Relaxed structures: InOBr on PtTeSe

In the stack, the two sheets are strained by up to about 3% to share a cell.

The stack (Br24In24O24Pt14Se14Te14), relaxed in r2SCAN+rVV10:
114
Lattice="13.4351 0 0 3.6072 13.2225 0 0 0 26.0481" pbc="T T F"
Te 1.174 1.875 7.001
Te 7.893 1.876 6.999
Te 4.567 3.762 7
Te 11.286 3.762 6.998
Te 14.68 5.649 6.996
Te 7.961 5.651 6.997
Te 4.639 7.538 6.994
Te 11.356 7.54 6.996
Te 8.033 9.428 6.994
Te 14.752 9.432 6.995
Te 4.712 11.323 6.996
Te 11.427 11.319 6.997
Te 8.107 13.211 6.998
Te 14.822 13.208 6.999
Pt 6.717 0.002 8.421
Pt 13.433 0.002 8.422
Pt 3.393 1.89 8.423
Pt 10.111 1.89 8.423
Pt 6.785 3.779 8.422
Pt 13.504 3.779 8.423
Pt 3.462 5.667 8.42
Pt 10.179 5.668 8.417
Pt 6.857 7.556 8.416
Pt 13.575 7.558 8.412
Pt 3.536 9.446 8.412
Pt 10.25 9.445 8.417
Pt 6.931 11.336 8.415
Pt 13.644 11.335 8.418
Se 2.224 0.005 9.73
Se 8.942 0.013 9.739
Se 5.617 1.899 9.735
Se 12.333 1.903 9.743
Se 2.291 3.792 9.742
Se 9.01 3.793 9.734
Se 5.681 5.681 9.735
Se 12.404 5.687 9.725
Se 2.368 7.576 9.719
Se 9.074 7.567 9.726
Se 5.766 9.463 9.721
Se 12.47 9.452 9.721
Se 9.158 11.348 9.73
Se 15.869 11.338 9.722
Br 7.024 0.167 13.13
Br 1.73 1.279 13.137
Br 9.868 2.368 13.133
Br 4.571 3.48 13.131
Br 12.707 4.568 13.139
Br 7.417 5.682 13.131
Br 2.108 6.771 13.144
Br 10.262 7.888 13.137
Br 4.943 8.977 13.143
Br 13.102 10.096 13.143
Br 7.784 11.184 13.135
Br 15.937 12.301 13.143
In 0.31 0.171 15.107
In 8.448 1.273 15.104
In 3.149 2.375 15.105
In 11.289 3.475 15.107
In 5.99 4.577 15.104
In 14.129 5.678 15.109
In 8.831 6.781 15.106
In 3.533 7.884 15.11
In 11.671 8.986 15.109
In 6.375 10.088 15.109
In 14.512 11.19 15.11
In 9.214 12.291 15.105
O 4.378 0.721 15.75
O 12.518 1.823 15.754
O 7.219 2.925 15.751
O 1.922 4.026 15.754
O 10.06 5.128 15.75
O 4.763 6.23 15.75
O 12.9 7.332 15.751
O 7.604 8.434 15.751
O 15.74 9.536 15.753
O 10.442 10.638 15.751
O 5.146 11.74 15.751
O 13.283 12.843 15.751
O 7.027 0.171 16.436
O 1.73 1.271 16.439
O 9.868 2.374 16.438
O 4.57 3.475 16.438
O 12.709 4.578 16.44
O 7.411 5.679 16.436
O 2.114 6.782 16.44
O 10.25 7.882 16.439
O 4.956 8.986 16.441
O 13.089 10.086 16.442
O 7.796 11.19 16.438
O 15.931 12.29 16.44
In 11.098 0.722 17.08
In 5.798 1.823 17.08
In 13.938 2.925 17.081
In 8.64 4.027 17.08
In 3.342 5.13 17.08
In 11.481 6.231 17.079
In 6.184 7.333 17.08
In 14.32 8.434 17.081
In 9.024 9.536 17.081
In 3.725 10.638 17.08
In 11.864 11.741 17.08
In 6.566 12.843 17.079
Br 4.378 0.721 19.049
Br 7.219 2.924 19.049
Br 1.923 4.026 19.05
Br 10.059 5.128 19.049
Br 4.764 6.23 19.049
Br 12.899 7.332 19.05
Br 10.444 10.637 19.05
Br 5.146 11.739 19.049
Br 13.284 12.841 19.049
Br 12.516 1.823 19.051
Br 7.602 8.434 19.05
Br 15.741 9.536 19.05
